Relaxed crystal structures

AuCrSeS (R3m), relaxed in r2SCAN+rVV10:
{"group": "R3m", "cell": {"a": 3.597, "c": 21.893}, "sites": [["Au", "3a", 0, 0, 0], ["Cr", "3a", 0, 0, 0.4934], ["S", "3a", 0, 0, 0.1046], ["Se", "3a", 0, 0, 0.8899]]}

GaCrS2 (Cm), relaxed in r2SCAN+rVV10:
{"group": "Cm", "cell": {"a": 15.406, "b": 3.486, "c": 5.898, "beta": 99.78}, "sites": [["Ga", "2a", 0, 0, 0], ["Ga", "2a", 0.4087, 0, 0.5944], ["Cr", "2a", 0.204, 0, 0.4697], ["Cr", "2a", 0.7152, 0, 0.0101], ["S", "2a", 0.1311, 0, 0.7973], ["S", "2a", 0.3059, 0, 0.2048], ["S", "2a", 0.6142, 0, 0.2787], ["S", "2a", 0.7936, 0, 0.6876]]}

InCrS2 (Cm), relaxed in r2SCAN+rVV10:
{"group": "Cm", "cell": {"a": 15.993, "b": 3.516, "c": 5.946, "beta": 96.76}, "sites": [["In", "2a", 0, 0, 0], ["In", "2a", 0.4207, 0, 0.5078], ["Cr", "2a", 0.2089, 0, 0.4292], ["Cr", "2a", 0.7161, 0, 0.9547], ["S", "2a", 0.1352, 0, 0.758], ["S", "2a", 0.3008, 0, 0.1381], ["S", "2a", 0.6239, 0, 0.2459], ["S", "2a", 0.7928, 0, 0.6285]]}

CrO(OH) (R3m), relaxed in r2SCAN+rVV10:
{"group": "R3m", "cell": {"a": 2.967, "c": 13.457}, "sites": [["H", "3a", 0, 0, 0], ["Cr", "3a", 0, 0, 0.4891], ["O", "3a", 0, 0, 0.0781], ["O", "3a", 0, 0, 0.8942]]}

Cr(SH)S (R3m), relaxed in r2SCAN+rVV10:
{"group": "R3m", "cell": {"a": 3.544, "c": 17.774}, "sites": [["H", "3a", 0, 0, 0], ["Cr", "3a", 0, 0, 0.4844], ["S", "3a", 0, 0, 0.0798], ["S", "3a", 0, 0, 0.8873]]}

AuCrTeSe (R3m), relaxed in r2SCAN+rVV10:
{"group": "R3m", "cell": {"a": 3.847, "c": 23.221}, "sites": [["Au", "3a", 0, 0, 0], ["Cr", "3a", 0, 0, 0.4913], ["Se", "3a", 0, 0, 0.104], ["Te", "3a", 0, 0, 0.8899]]}

AuCrTeSe (R3m), relaxed in HSE06:
{"group": "R3m", "cell": {"a": 3.909, "c": 23.162}, "sites": [["Au", "3a", 0, 0, 0], ["Cr", "3a", 0, 0, 0.4914], ["Se", "3a", 0, 0, 0.1047], ["Te", "3a", 0, 0, 0.8891]]}

LiCrTeSe (R3m), relaxed in r2SCAN+rVV10:
{"group": "R3m", "cell": {"a": 3.832, "c": 19.619}, "sites": [["Li", "3a", 0, 0, 0], ["Cr", "3a", 0, 0, 0.4775], ["Se", "3a", 0, 0, 0.7408], ["Te", "3a", 0, 0, 0.2242]]}
